Relaxed crystal structures

V5Ge (P42/mmc), relaxed in revTPSS:
{"group": "P4_2/mmc", "cell": {"a": 4.723, "c": 14.131}, "sites": [["V", "2c", 0, 0.5, 0], ["Ge", "4i", 0, 0.5, 0.3328], ["V", "4k", 0.2546, 0.5, 0.5], ["V", "8p", 0.5, 0.2455, 0.3358], ["V", "2e", 0, 0, 0.25], ["V", "4g", 0, 0, 0.0817]]}
